Relaxed crystal structures

Y4BiSe2 (Cmcm), relaxed in r2SCAN+rVV10:
{"group": "Cmcm", "cell": {"a": 4.153, "b": 13.24, "c": 13.691}, "sites": [["Y", "4a", 0, 0, 0], ["Y", "4c", 0, 0.433, 0.25], ["Y", "8f", 0, 0.2672, 0.6195], ["Bi", "4c", 0, 0.1073, 0.25], ["Se", "8f", 0, 0.366, 0.0592]]}

Rb3BiSe3 (P213), relaxed in r2SCAN+rVV10:
{"group": "P2_13", "cell": {"a": 10.08}, "sites": [["Rb", "4a", 0.07, 0.07, 0.07], ["Rb", "4a", 0.3141, 0.3141, 0.3141], ["Rb", "4a", 0.8239, 0.8239, 0.8239], ["Bi", "4a", 0.5343, 0.5343, 0.5343], ["Se", "12b", 0.0015, 0.2177, 0.3893]]}

NaBiSe2 (R-3m), relaxed in r2SCANh:
{"group": "R-3m", "cell": {"a": 4.189, "c": 21.139}, "sites": [["Na", "3a", 0, 0, 0], ["Bi", "3b", 0, 0, 0.5], ["Se", "6c", 0, 0, 0.2465]]}

Rb3BiSe3 (P213), relaxed in r2SCANh:
{"group": "P2_13", "cell": {"a": 10.223}, "sites": [["Rb", "4a", 0.072, 0.072, 0.072], ["Rb", "4a", 0.3125, 0.3125, 0.3125], ["Rb", "4a", 0.8216, 0.8216, 0.8216], ["Bi", "4a", 0.5307, 0.5307, 0.5307], ["Se", "12b", 0.0018, 0.2169, 0.3939]]}

RbBi4Se7 (C2/m), relaxed in r2SCAN+rVV10:
{"group": "C2/m", "cell": {"a": 22.953, "b": 4.2, "c": 19.42, "beta": 123.49}, "sites": [["Rb", "4i", 0.0348, 0, 0.3433], ["Bi", "4i", 0.1348, 0, 0.0654], ["Bi", "4i", 0.1994, 0, 0.7316], ["Bi", "4i", 0.2741, 0, 0.4303], ["Bi", "4i", 0.3489, 0, 0.1146], ["Se", "4i", 0.0643, 0, 0.876], ["Se", "4i", 0.133, 0, 0.5595], ["Se", "4i", 0.1982, 0, 0.2376], ["Se", "4i", 0.2667, 0, 0.9203], ["Se", "4i", 0.3292, 0, 0.5966], ["Se", "4i", 0.3974, 0, 0.2812], ["Se", "4i", 0.4527, 0, 0.9296]]}

CsBi4Se7 (C2/m), relaxed in r2SCAN+rVV10:
{"group": "C2/m", "cell": {"a": 23.079, "b": 4.21, "c": 19.404, "beta": 121.59}, "sites": [["Cs", "4i", 0.0312, 0, 0.3456], ["Bi", "4i", 0.1336, 0, 0.0665], ["Bi", "4i", 0.2072, 0, 0.737], ["Bi", "4i", 0.2724, 0, 0.4281], ["Bi", "4i", 0.3441, 0, 0.1101], ["Se", "4i", 0.0703, 0, 0.8815], ["Se", "4i", 0.1377, 0, 0.5671], ["Se", "4i", 0.1925, 0, 0.2362], ["Se", "4i", 0.2692, 0, 0.9212], ["Se", "4i", 0.3267, 0, 0.5919], ["Se", "4i", 0.3867, 0, 0.2731], ["Se", "4i", 0.455, 0, 0.9312]]}
